Relaxed structures from a DFT study of these cases:
- the reaction OH* + aniline → NHPh* + H2O on TiN(111), with a full layer of O in the places of the next N, and H on one O in three
- aniline adsorbed on TiN(111), with a full layer of O in the places of the next N, and H on one O in three

They can include metastable forms and reference structures, such as a clean host or a free molecule. Learned potentials proposed many of the starting structures, and made any amorphous part.

A slab (C6H11N37O24Ti48), relaxed in r2SCAN+rVV10 with the first 48 atoms held:
126
Lattice="10.3475 0 0 -5.1737 8.9612 0 0 0 30" pbc="T T F"
O 1.725 0 6
O 6.898 0 6
O -0.862 1.494 6
O 4.312 1.494 6
O 1.725 2.987 6
O 6.898 2.987 6
O -0.862 4.481 6
O 4.312 4.481 6
O -3.449 5.974 6
O 1.725 5.974 6
O -0.862 7.468 6
O 4.312 7.468 6
Ti 3.449 0 6.95
Ti 8.623 0 6.95
Ti 0.862 1.494 6.95
Ti 6.036 1.494 6.95
Ti -1.725 2.987 6.95
Ti 3.449 2.987 6.95
Ti 0.862 4.481 6.95
Ti 6.036 4.481 6.95
Ti -1.725 5.974 6.95
Ti 3.449 5.974 6.95
Ti -4.312 7.468 6.95
Ti 0.862 7.468 6.95
N 0 0 8.17
N 5.174 0 8.17
N 2.587 1.494 8.17
N 7.761 1.494 8.17
N 0 2.987 8.17
N 5.174 2.987 8.17
N -2.587 4.481 8.17
N 2.587 4.481 8.17
N 0 5.974 8.17
N 5.174 5.974 8.17
N -2.587 7.468 8.17
N 2.587 7.468 8.17
Ti 1.725 0 9.389
Ti 6.898 0 9.389
Ti -0.862 1.494 9.389
Ti 4.312 1.494 9.389
Ti 1.725 2.987 9.389
Ti 6.898 2.987 9.389
Ti -0.862 4.481 9.389
Ti 4.312 4.481 9.389
Ti -3.449 5.974 9.389
Ti 1.725 5.974 9.389
Ti -0.862 7.468 9.389
Ti 4.312 7.468 9.389
N 0.86 1.496 10.613
N 6.035 1.497 10.613
N -1.719 2.987 10.613
N 3.454 2.986 10.612
N 0.861 4.475 10.613
N 6.033 4.478 10.612
N -1.728 5.977 10.611
N 3.448 5.977 10.613
N -4.309 7.467 10.613
N 0.866 7.467 10.611
N -1.728 8.957 10.612
N 3.447 8.957 10.611
Ti 5.173 0 11.827
Ti 2.584 1.494 11.835
Ti 7.761 1.494 11.834
Ti 2.588 4.477 11.833
Ti 7.758 4.477 11.835
Ti -0.003 5.971 11.826
Ti 5.172 5.974 11.839
Ti 2.589 7.468 11.849
Ti 5.172 8.959 11.836
Ti 0.003 2.987 11.853
Ti 5.176 2.988 11.852
Ti -2.59 7.467 11.852
N -0.857 1.499 13.071
N 4.316 1.505 13.066
N 1.711 2.986 13.068
N 6.885 2.986 13.068
N -0.857 4.467 13.066
N 4.316 4.472 13.072
N -3.444 5.984 13.069
N 1.732 5.979 13.059
N -0.876 7.466 13.061
N 4.3 7.467 13.071
N -3.444 8.949 13.069
N 1.732 8.953 13.06
Ti 3.489 0.069 14.249
Ti 0.904 1.419 14.248
Ti 6.078 1.42 14.244
Ti 3.366 2.99 14.247
Ti 8.54 2.98 14.247
Ti 0.903 4.551 14.244
Ti 6.079 4.551 14.249
Ti -1.684 5.902 14.248
Ti 0.79 7.465 14.232
Ti 8.658 0.055 14.259
Ti 3.486 5.915 14.26
Ti 5.957 7.466 14.259
O 10.345 0 15.278
O 2.59 1.49 15.275
O 7.756 1.489 15.28
O -2.585 4.478 15.275
O 2.582 4.48 15.279
O 0.004 5.974 15.258
O 5.173 5.969 15.279
O 0.004 8.957 15.258
O -0.001 2.986 15.381
O 5.173 2.985 15.381
O -2.577 7.465 15.368
O 2.572 7.466 15.354
H -0.003 2.973 16.342
H 5.169 2.997 16.342
H -2.502 7.464 16.337
H 2.412 7.469 16.341
N 1.986 7.483 18.005
H 5.581 0.642 18.174
H 0.461 5.325 18.183
C 0.589 7.467 18.213
C -0.094 6.253 18.274
H 2.433 8.323 18.348
C -0.124 8.663 18.268
H 3.122 0.617 18.407
H -1.999 5.29 18.416
C -1.474 6.238 18.396
H 2.455 6.663 18.367
C -1.504 8.644 18.392
C -2.19 7.432 18.463
H -3.269 7.419 18.566

A slab (C6H11N37O24Ti48), relaxed in r2SCAN+rVV10 with the first 48 atoms held:
126
Lattice="10.3475 0 0 -5.1737 8.9612 0 0 0 30" pbc="T T F"
O 1.725 0 6
O 6.898 0 6
O -0.862 1.494 6
O 4.312 1.494 6
O 1.725 2.987 6
O 6.898 2.987 6
O -0.862 4.481 6
O 4.312 4.481 6
O -3.449 5.974 6
O 1.725 5.974 6
O -0.862 7.468 6
O 4.312 7.468 6
Ti 3.449 0 6.95
Ti 8.623 0 6.95
Ti 0.862 1.494 6.95
Ti 6.036 1.494 6.95
Ti -1.725 2.987 6.95
Ti 3.449 2.987 6.95
Ti 0.862 4.481 6.95
Ti 6.036 4.481 6.95
Ti -1.725 5.974 6.95
Ti 3.449 5.974 6.95
Ti -4.312 7.468 6.95
Ti 0.862 7.468 6.95
N 0 0 8.17
N 5.174 0 8.17
N 2.587 1.494 8.17
N 7.761 1.494 8.17
N 0 2.987 8.17
N 5.174 2.987 8.17
N -2.587 4.481 8.17
N 2.587 4.481 8.17
N 0 5.974 8.17
N 5.174 5.974 8.17
N -2.587 7.468 8.17
N 2.587 7.468 8.17
Ti 1.725 0 9.389
Ti 6.898 0 9.389
Ti -0.862 1.494 9.389
Ti 4.312 1.494 9.389
Ti 1.725 2.987 9.389
Ti 6.898 2.987 9.389
Ti -0.862 4.481 9.389
Ti 4.312 4.481 9.389
Ti -3.449 5.974 9.389
Ti 1.725 5.974 9.389
Ti -0.862 7.468 9.389
Ti 4.312 7.468 9.389
N 0.859 1.497 10.613
N 6.034 1.497 10.611
N -1.72 2.988 10.612
N 3.452 2.987 10.612
N 0.861 4.477 10.613
N 6.034 4.477 10.612
N -1.727 5.978 10.613
N 3.448 5.976 10.613
N -4.308 7.466 10.613
N 0.867 7.466 10.612
N -1.728 8.957 10.611
N 3.447 8.956 10.611
Ti 2.583 1.493 11.832
Ti 7.762 1.492 11.827
Ti 5.173 2.988 11.849
Ti -2.586 4.481 11.833
Ti 2.586 4.478 11.837
Ti -0.002 5.973 11.835
Ti 5.173 5.973 11.837
Ti -5.173 8.959 11.835
Ti -0.002 8.957 11.827
Ti 0 2.989 11.851
Ti -2.588 7.469 11.851
Ti 2.588 7.466 11.852
N -0.856 1.503 13.065
N 4.312 1.503 13.06
N 1.715 2.986 13.071
N 6.887 2.989 13.059
N -0.856 4.469 13.067
N 4.315 4.471 13.07
N -3.445 5.981 13.07
N 1.73 5.984 13.069
N -0.877 7.466 13.066
N 4.297 7.466 13.069
N -3.444 8.948 13.067
N 1.73 8.948 13.061
Ti 3.49 0.07 14.244
Ti 8.661 0.068 14.249
Ti 0.906 1.422 14.245
Ti 6.07 1.431 14.232
Ti 8.538 2.986 14.243
Ti 0.902 4.552 14.249
Ti -1.687 5.899 14.246
Ti 0.781 7.467 14.248
Ti 5.951 7.467 14.248
Ti 3.379 2.987 14.26
Ti 6.067 4.539 14.256
Ti 3.488 5.905 14.26
O 5.171 0.003 15.258
O 10.345 0 15.274
O 2.588 1.488 15.278
O 7.755 1.496 15.259
O 2.583 4.477 15.278
O 7.759 4.474 15.28
O -0.003 5.974 15.274
O 5.175 5.972 15.278
O -0.002 2.985 15.38
O 5.181 2.975 15.351
O -2.587 7.467 15.381
O 2.58 7.475 15.369
H 5.294 2.868 16.341
H 0.012 2.985 16.341
H -2.595 7.461 16.342
H 2.54 7.545 16.337
N 5.619 2.586 17.992
H 4.402 0.245 18.146
C 6.247 1.338 18.206
H 8.231 2.153 18.193
C 5.479 0.175 18.254
C 7.636 1.25 18.274
H 6.194 3.375 18.257
C 8.25 0.013 18.397
H 4.706 2.654 18.421
H 0.319 7.001 18.385
C 0.921 7.901 18.38
H 4.158 8.915 18.424
C 2.311 7.811 18.456
H 2.79 6.844 18.564

A slab (C6H11N37O24Ti48), relaxed in r2SCAN+rVV10 with the first 48 atoms held:
126
Lattice="10.3475 0 0 -5.1737 8.9612 0 0 0 30" pbc="T T F"
O 1.725 0 6
O 6.898 0 6
O -0.862 1.494 6
O 4.312 1.494 6
O 1.725 2.987 6
O 6.898 2.987 6
O -0.862 4.481 6
O 4.312 4.481 6
O -3.449 5.974 6
O 1.725 5.974 6
O -0.862 7.468 6
O 4.312 7.468 6
Ti 3.449 0 6.95
Ti 8.623 0 6.95
Ti 0.862 1.494 6.95
Ti 6.036 1.494 6.95
Ti -1.725 2.987 6.95
Ti 3.449 2.987 6.95
Ti 0.862 4.481 6.95
Ti 6.036 4.481 6.95
Ti -1.725 5.974 6.95
Ti 3.449 5.974 6.95
Ti -4.312 7.468 6.95
Ti 0.862 7.468 6.95
N 0 0 8.17
N 5.174 0 8.17
N 2.587 1.494 8.17
N 7.761 1.494 8.17
N 0 2.987 8.17
N 5.174 2.987 8.17
N -2.587 4.481 8.17
N 2.587 4.481 8.17
N 0 5.974 8.17
N 5.174 5.974 8.17
N -2.587 7.468 8.17
N 2.587 7.468 8.17
Ti 1.725 0 9.389
Ti 6.898 0 9.389
Ti -0.862 1.494 9.389
Ti 4.312 1.494 9.389
Ti 1.725 2.987 9.389
Ti 6.898 2.987 9.389
Ti -0.862 4.481 9.389
Ti 4.312 4.481 9.389
Ti -3.449 5.974 9.389
Ti 1.725 5.974 9.389
Ti -0.862 7.468 9.389
Ti 4.312 7.468 9.389
N 0.86 1.496 10.612
N 6.034 1.498 10.611
N -1.721 2.986 10.612
N 3.453 2.988 10.612
N 0.86 4.476 10.612
N 6.034 4.477 10.613
N -1.726 5.977 10.611
N 3.447 5.978 10.613
N -4.308 7.467 10.612
N 0.866 7.467 10.611
N -1.726 8.957 10.61
N 3.447 8.956 10.614
Ti 5.178 0.001 11.829
Ti 2.589 1.493 11.83
Ti 7.758 1.492 11.835
Ti -2.584 4.479 11.833
Ti 2.585 4.48 11.835
Ti 0.002 5.972 11.833
Ti 5.172 5.973 11.834
Ti -2.587 7.467 11.849
Ti -5.173 8.96 11.835
Ti 0 2.986 11.85
Ti 5.174 2.988 11.851
Ti 2.582 7.468 11.852
N -0.858 1.504 13.068
N 4.318 1.504 13.065
N 1.71 2.987 13.068
N 6.885 2.985 13.068
N -0.856 4.469 13.07
N 4.316 4.468 13.067
N -3.447 5.984 13.066
N 1.73 5.981 13.069
N -0.871 7.464 13.057
N 4.305 7.466 13.071
N -3.45 8.947 13.061
N 1.73 8.95 13.068
Ti 3.471 0.054 14.225
Ti 8.663 0.069 14.248
Ti 0.903 1.421 14.246
Ti 3.366 2.987 14.247
Ti 6.076 4.548 14.248
Ti -1.697 5.913 14.249
Ti 3.489 5.902 14.248
Ti 0.782 7.465 14.241
Ti 6.071 1.417 14.25
Ti 8.539 2.986 14.251
Ti 0.895 4.555 14.255
Ti 5.97 7.466 14.276
O 10.345 0.001 15.267
O 2.59 1.49 15.261
O 7.757 1.49 15.269
O 2.584 4.478 15.271
O 7.76 4.478 15.268
O -0.008 5.982 15.282
O 5.169 5.97 15.268
O -0.011 8.954 15.288
O -0.001 2.981 15.382
O 5.172 2.986 15.384
O -2.585 7.465 15.351
O 2.588 7.466 15.382
H 0 2.948 16.344
H 5.193 3.007 16.347
H -2.333 7.515 16.333
H 2.624 7.465 16.343
H -0.666 8.239 17.073
H 3.334 1.391 17.48
N -1.358 7.771 17.659
H -1 6.878 17.973
C 3.098 0.981 18.456
C -1.87 8.582 18.692
H 2.395 2.835 19.252
C 2.548 1.78 19.447
C -2.234 8.035 19.921
H -2.082 6.976 20.104
C 2.189 1.238 20.678
C -2.788 8.843 20.905
H 1.76 1.865 21.449
H -3.064 8.406 21.858

A slab (C6H11N37O24Ti48), relaxed in r2SCAN+rVV10 with the first 48 atoms held:
126
Lattice="10.3475 0 0 -5.1737 8.9612 0 0 0 30" pbc="T T F"
O 1.725 0 6
O 6.898 0 6
O -0.862 1.494 6
O 4.312 1.494 6
O 1.725 2.987 6
O 6.898 2.987 6
O -0.862 4.481 6
O 4.312 4.481 6
O -3.449 5.974 6
O 1.725 5.974 6
O -0.862 7.468 6
O 4.312 7.468 6
Ti 3.449 0 6.95
Ti 8.623 0 6.95
Ti 0.862 1.494 6.95
Ti 6.036 1.494 6.95
Ti -1.725 2.987 6.95
Ti 3.449 2.987 6.95
Ti 0.862 4.481 6.95
Ti 6.036 4.481 6.95
Ti -1.725 5.974 6.95
Ti 3.449 5.974 6.95
Ti -4.312 7.468 6.95
Ti 0.862 7.468 6.95
N 0 0 8.17
N 5.174 0 8.17
N 2.587 1.494 8.17
N 7.761 1.494 8.17
N 0 2.987 8.17
N 5.174 2.987 8.17
N -2.587 4.481 8.17
N 2.587 4.481 8.17
N 0 5.974 8.17
N 5.174 5.974 8.17
N -2.587 7.468 8.17
N 2.587 7.468 8.17
Ti 1.725 0 9.389
Ti 6.898 0 9.389
Ti -0.862 1.494 9.389
Ti 4.312 1.494 9.389
Ti 1.725 2.987 9.389
Ti 6.898 2.987 9.389
Ti -0.862 4.481 9.389
Ti 4.312 4.481 9.389
Ti -3.449 5.974 9.389
Ti 1.725 5.974 9.389
Ti -0.862 7.468 9.389
Ti 4.312 7.468 9.389
N 0.859 1.497 10.612
N 6.035 1.495 10.612
N -1.722 2.986 10.613
N 3.453 2.986 10.611
N 0.858 4.476 10.611
N 6.034 4.476 10.611
N -1.727 5.978 10.613
N 3.447 5.978 10.612
N -4.306 7.469 10.613
N 0.866 7.467 10.614
N -1.725 8.957 10.612
N 3.447 8.958 10.614
Ti 0.001 -0.001 11.836
Ti 2.583 1.491 11.831
Ti 7.758 1.491 11.838
Ti 5.176 2.985 11.85
Ti 2.584 4.478 11.827
Ti 7.76 4.479 11.833
Ti -0.003 5.973 11.834
Ti 5.174 5.976 11.829
Ti 0.001 8.958 11.837
Ti -0.002 2.987 11.852
Ti -2.585 7.47 11.852
Ti 2.588 7.467 11.852
N -0.857 1.501 13.071
N 4.319 1.499 13.064
N 1.709 2.985 13.064
N 6.885 2.984 13.067
N -0.856 4.468 13.067
N 4.318 4.471 13.056
N -3.444 5.982 13.067
N 1.729 5.984 13.064
N -0.874 7.466 13.07
N 4.299 7.469 13.067
N -3.443 8.949 13.069
N 1.73 8.952 13.074
Ti 3.489 0.071 14.249
Ti 0.907 1.421 14.249
Ti 3.379 2.984 14.232
Ti 8.539 2.987 14.245
Ti 0.907 4.551 14.246
Ti -1.682 5.901 14.246
Ti 3.491 5.904 14.24
Ti 5.952 7.464 14.246
Ti 8.661 0.067 14.259
Ti 6.072 1.432 14.266
Ti 6.074 4.537 14.251
Ti 0.783 7.47 14.254
O 2.591 1.498 15.281
O 7.762 1.493 15.278
O 2.591 4.475 15.253
O 7.758 4.481 15.275
O 0.001 5.968 15.275
O 5.175 5.969 15.263
O -5.171 8.958 15.277
O -0.004 8.96 15.281
O -0.001 2.989 15.38
O 5.164 2.995 15.35
O -2.587 7.465 15.381
O 2.59 7.455 15.371
H -0.026 2.997 16.341
H 5.002 3.058 16.337
H 2.605 7.367 16.338
H -2.585 7.464 16.343
N 4.521 3.203 17.968
H 3.943 2.385 18.111
H 1.891 3.531 18.132
C 3.841 4.419 18.203
C 2.448 4.456 18.243
H 5.645 5.58 18.215
C 4.564 5.606 18.299
H 0.703 5.687 18.372
C 1.786 5.666 18.376
C 3.898 6.814 18.444
H 5.388 3.119 18.481
C 2.506 6.853 18.484
H 4.47 7.733 18.497
H 1.987 7.799 18.597

A slab (C6H11N37O24Ti48), relaxed in r2SCAN+rVV10 with the first 48 atoms held:
126
Lattice="10.3475 0 0 -5.1737 8.9612 0 0 0 30" pbc="T T F"
O 1.725 0 6
O 6.898 0 6
O -0.862 1.494 6
O 4.312 1.494 6
O 1.725 2.987 6
O 6.898 2.987 6
O -0.862 4.481 6
O 4.312 4.481 6
O -3.449 5.974 6
O 1.725 5.974 6
O -0.862 7.468 6
O 4.312 7.468 6
Ti 3.449 0 6.95
Ti 8.623 0 6.95
Ti 0.862 1.494 6.95
Ti 6.036 1.494 6.95
Ti -1.725 2.987 6.95
Ti 3.449 2.987 6.95
Ti 0.862 4.481 6.95
Ti 6.036 4.481 6.95
Ti -1.725 5.974 6.95
Ti 3.449 5.974 6.95
Ti -4.312 7.468 6.95
Ti 0.862 7.468 6.95
N 0 0 8.17
N 5.174 0 8.17
N 2.587 1.494 8.17
N 7.761 1.494 8.17
N 0 2.987 8.17
N 5.174 2.987 8.17
N -2.587 4.481 8.17
N 2.587 4.481 8.17
N 0 5.974 8.17
N 5.174 5.974 8.17
N -2.587 7.468 8.17
N 2.587 7.468 8.17
Ti 1.725 0 9.389
Ti 6.898 0 9.389
Ti -0.862 1.494 9.389
Ti 4.312 1.494 9.389
Ti 1.725 2.987 9.389
Ti 6.898 2.987 9.389
Ti -0.862 4.481 9.389
Ti 4.312 4.481 9.389
Ti -3.449 5.974 9.389
Ti 1.725 5.974 9.389
Ti -0.862 7.468 9.389
Ti 4.312 7.468 9.389
N 0.859 1.497 10.61
N 6.034 1.496 10.615
N -1.722 2.987 10.613
N 3.454 2.986 10.611
N 0.859 4.477 10.612
N 6.034 4.477 10.612
N -1.727 5.975 10.612
N 3.448 5.98 10.612
N -4.307 7.467 10.613
N 0.867 7.468 10.613
N -1.726 8.956 10.612
N 3.446 8.958 10.611
Ti 2.586 1.491 11.827
Ti 7.76 1.492 11.839
Ti 2.589 4.483 11.828
Ti 7.759 4.477 11.839
Ti -0.002 5.974 11.832
Ti 5.173 5.974 11.836
Ti 0.001 8.959 11.835
Ti 5.174 8.958 11.831
Ti -0.002 2.987 11.851
Ti 5.172 2.988 11.853
Ti -2.586 7.465 11.851
Ti 2.589 7.47 11.851
N -0.858 1.503 13.065
N 4.317 1.502 13.065
N 1.714 2.987 13.056
N 6.889 2.985 13.075
N -0.86 4.467 13.065
N 4.319 4.47 13.067
N -3.445 5.982 13.071
N 1.73 5.984 13.064
N -0.876 7.466 13.068
N 4.297 7.467 13.068
N -3.444 8.948 13.065
N 1.729 8.95 13.07
Ti 3.487 0.075 14.248
Ti 8.665 0.068 14.247
Ti 0.892 1.429 14.241
Ti 3.367 2.987 14.241
Ti 0.892 4.54 14.239
Ti -1.683 5.899 14.247
Ti 3.488 5.899 14.248
Ti 0.777 7.464 14.247
Ti 5.952 7.466 14.247
Ti 6.077 1.424 14.256
Ti 8.553 2.984 14.267
Ti 6.077 4.546 14.257
O 0.001 0 15.276
O 2.581 1.492 15.26
O 7.76 1.487 15.28
O -2.587 4.481 15.28
O 2.579 4.477 15.259
O 0.001 5.969 15.277
O 5.17 5.973 15.277
O -0.006 8.957 15.276
O 0.016 2.986 15.353
O 5.162 2.985 15.369
O -2.588 7.465 15.381
O 2.586 7.466 15.382
H 0.186 2.995 16.338
H 5.093 2.982 16.337
H -2.58 7.452 16.342
H 2.586 7.484 16.343
N 0.627 3.036 18.003
H 2.144 0.874 18.191
C 2.022 3.015 18.218
H 2.214 5.151 18.173
C 2.701 1.8 18.284
H 0.185 3.886 18.327
C 2.741 4.208 18.272
H 4.601 0.829 18.437
C 4.081 1.78 18.414
H 0.151 2.227 18.379
C 4.121 4.185 18.402
H 4.671 5.118 18.414
C 4.801 2.971 18.479
H 5.88 2.953 18.585

A slab (C6H11N37O24Ti48), relaxed in r2SCAN+rVV10 with the first 48 atoms held:
126
Lattice="10.3475 0 0 -5.1737 8.9612 0 0 0 30" pbc="T T F"
O 1.725 0 6
O 6.898 0 6
O -0.862 1.494 6
O 4.312 1.494 6
O 1.725 2.987 6
O 6.898 2.987 6
O -0.862 4.481 6
O 4.312 4.481 6
O -3.449 5.974 6
O 1.725 5.974 6
O -0.862 7.468 6
O 4.312 7.468 6
Ti 3.449 0 6.95
Ti 8.623 0 6.95
Ti 0.862 1.494 6.95
Ti 6.036 1.494 6.95
Ti -1.725 2.987 6.95
Ti 3.449 2.987 6.95
Ti 0.862 4.481 6.95
Ti 6.036 4.481 6.95
Ti -1.725 5.974 6.95
Ti 3.449 5.974 6.95
Ti -4.312 7.468 6.95
Ti 0.862 7.468 6.95
N 0 0 8.17
N 5.174 0 8.17
N 2.587 1.494 8.17
N 7.761 1.494 8.17
N 0 2.987 8.17
N 5.174 2.987 8.17
N -2.587 4.481 8.17
N 2.587 4.481 8.17
N 0 5.974 8.17
N 5.174 5.974 8.17
N -2.587 7.468 8.17
N 2.587 7.468 8.17
Ti 1.725 0 9.389
Ti 6.898 0 9.389
Ti -0.862 1.494 9.389
Ti 4.312 1.494 9.389
Ti 1.725 2.987 9.389
Ti 6.898 2.987 9.389
Ti -0.862 4.481 9.389
Ti 4.312 4.481 9.389
Ti -3.449 5.974 9.389
Ti 1.725 5.974 9.389
Ti -0.862 7.468 9.389
Ti 4.312 7.468 9.389
N 0.859 1.497 10.612
N 6.034 1.498 10.612
N -1.721 2.987 10.613
N 3.454 2.986 10.612
N 0.86 4.476 10.612
N 6.034 4.477 10.612
N -1.727 5.977 10.612
N 3.447 5.977 10.612
N -4.308 7.467 10.612
N 0.866 7.467 10.613
N -1.726 8.957 10.612
N 3.447 8.957 10.611
Ti 5.175 0.001 11.83
Ti 2.585 1.494 11.833
Ti 7.76 1.492 11.833
Ti 2.585 4.478 11.833
Ti 7.759 4.48 11.835
Ti -0.001 5.973 11.831
Ti 5.171 5.975 11.834
Ti 5.171 8.96 11.834
Ti 0.001 2.986 11.851
Ti 5.175 2.987 11.85
Ti -2.588 7.468 11.852
Ti 2.588 7.467 11.85
N -0.856 1.501 13.067
N 4.317 1.503 13.067
N 1.711 2.986 13.067
N 6.885 2.985 13.066
N -0.858 4.47 13.068
N 4.317 4.469 13.066
N -3.441 5.982 13.067
N 1.729 5.984 13.064
N -0.876 7.465 13.066
N 4.298 7.467 13.068
N 1.731 8.949 13.065
N -3.443 8.952 13.065
Ti 8.661 0.067 14.247
Ti 0.904 1.422 14.249
Ti 6.077 1.421 14.248
Ti 3.367 2.986 14.248
Ti 8.542 2.982 14.245
Ti 0.902 4.549 14.247
Ti 6.077 4.548 14.248
Ti 3.486 5.903 14.245
Ti 0.78 7.467 14.246
Ti 5.964 7.464 14.241
Ti 3.489 0.065 14.252
Ti -1.686 5.902 14.264
O 5.175 -0.001 15.265
O 10.345 0.001 15.278
O 2.587 1.492 15.27
O 7.76 1.49 15.269
O 2.586 4.48 15.27
O 7.758 4.475 15.266
O 0.003 5.972 15.265
O 5.168 5.966 15.271
O -2.581 7.469 15.35
O -0.001 2.987 15.381
O 5.174 2.983 15.381
O 2.582 7.466 15.389
H -0.005 3.01 16.343
H 5.181 2.968 16.343
H -2.594 7.533 16.323
H 2.511 7.471 16.35
H 4.787 6.604 17.429
H 4.905 8.242 17.36
N 5.129 7.424 17.915
H 1.665 0.491 18.022
C -3.855 7.332 18.163
C -3.056 8.485 18.21
H 6.507 5.186 18.299
H 4.086 0.328 18.447
C -3.24 6.087 18.359
C -1.688 8.387 18.445
C -1.877 6.003 18.592
C -1.087 7.149 18.637
H -1.423 5.028 18.723
H -0.02 7.075 18.804

A slab (C6H9N37O23Ti48), relaxed in r2SCAN+rVV10 with the first 48 atoms held:
123
Lattice="10.3475 0 0 -5.1737 8.9612 0 0 0 30" pbc="T T F"
O 1.725 0 6
O 6.898 0 6
O -0.862 1.494 6
O 4.312 1.494 6
O 1.725 2.987 6
O 6.898 2.987 6
O -0.862 4.481 6
O 4.312 4.481 6
O -3.449 5.974 6
O 1.725 5.974 6
O -0.862 7.468 6
O 4.312 7.468 6
Ti 3.449 0 6.95
Ti 8.623 0 6.95
Ti 0.862 1.494 6.95
Ti 6.036 1.494 6.95
Ti -1.725 2.987 6.95
Ti 3.449 2.987 6.95
Ti 0.862 4.481 6.95
Ti 6.036 4.481 6.95
Ti -1.725 5.974 6.95
Ti 3.449 5.974 6.95
Ti -4.312 7.468 6.95
Ti 0.862 7.468 6.95
N 0 0 8.17
N 5.174 0 8.17
N 2.587 1.494 8.17
N 7.761 1.494 8.17
N 0 2.987 8.17
N 5.174 2.987 8.17
N -2.587 4.481 8.17
N 2.587 4.481 8.17
N 0 5.974 8.17
N 5.174 5.974 8.17
N -2.587 7.468 8.17
N 2.587 7.468 8.17
Ti 1.725 0 9.389
Ti 6.898 0 9.389
Ti -0.862 1.494 9.389
Ti 4.312 1.494 9.389
Ti 1.725 2.987 9.389
Ti 6.898 2.987 9.389
Ti -0.862 4.481 9.389
Ti 4.312 4.481 9.389
Ti -3.449 5.974 9.389
Ti 1.725 5.974 9.389
Ti -0.862 7.468 9.389
Ti 4.312 7.468 9.389
N 8.622 -0.001 10.61
N 0.859 1.498 10.613
N 6.036 1.498 10.612
N -1.719 2.987 10.614
N 3.451 2.987 10.61
N 0.858 4.474 10.613
N 6.034 4.478 10.612
N -1.727 5.977 10.613
N 3.443 5.974 10.614
N -4.307 7.47 10.612
N 0.867 7.463 10.613
N -1.728 8.959 10.612
Ti -0.001 0.001 11.839
Ti 2.581 1.497 11.84
Ti 7.759 1.497 11.837
Ti 5.167 2.989 11.838
Ti 2.579 4.473 11.846
Ti 7.761 4.475 11.836
Ti -0.002 5.968 11.842
Ti 5.168 5.979 11.828
Ti -2.582 7.464 11.842
Ti 2.597 7.482 11.836
Ti 0.004 8.956 11.828
Ti 0 2.986 11.851
N -0.853 1.51 13.075
N 4.322 1.501 13.062
N 1.716 2.984 13.065
N 6.879 2.989 13.061
N -0.859 4.468 13.069
N 4.319 4.469 13.061
N -3.446 5.991 13.066
N 1.722 5.968 13.069
N -0.876 7.465 13.066
N 4.296 7.468 13.065
N 1.731 8.943 13.063
N -3.44 8.954 13.067
Ti 8.659 0.063 14.237
Ti 0.94 1.446 14.245
Ti 6.088 1.424 14.241
Ti 3.381 2.985 14.249
Ti 6.071 4.554 14.245
Ti 3.481 5.904 14.24
Ti 0.783 7.448 14.248
Ti 3.504 0.063 14.252
Ti 8.562 3.014 14.26
Ti 0.868 4.465 14.282
Ti -1.684 5.909 14.256
Ti 5.947 7.48 14.254
O 2.608 4.479 15.249
O -0.005 0.012 15.271
O 2.617 1.483 15.266
O 7.753 1.48 15.261
O 7.735 4.5 15.258
O -0.003 5.971 15.252
O 5.168 5.977 15.258
O 0.01 8.955 15.257
O 5.181 2.985 15.379
O -2.588 7.468 15.383
O 2.585 7.462 15.381
N -0.101 3.005 15.705
H -0.347 2.014 15.857
H 5.169 2.983 16.341
H -2.579 7.444 16.347
H 2.586 7.476 16.343
C -0.236 3.488 17.063
H 1.588 4.612 17.106
H 8.266 2.432 17.343
C 0.706 4.324 17.658
C -1.35 3.084 17.807
C 0.516 4.771 18.96
C -1.527 3.529 19.108
H 1.258 5.422 19.409
H 7.949 3.209 19.667
C -0.599 4.384 19.692
H -0.74 4.737 20.706
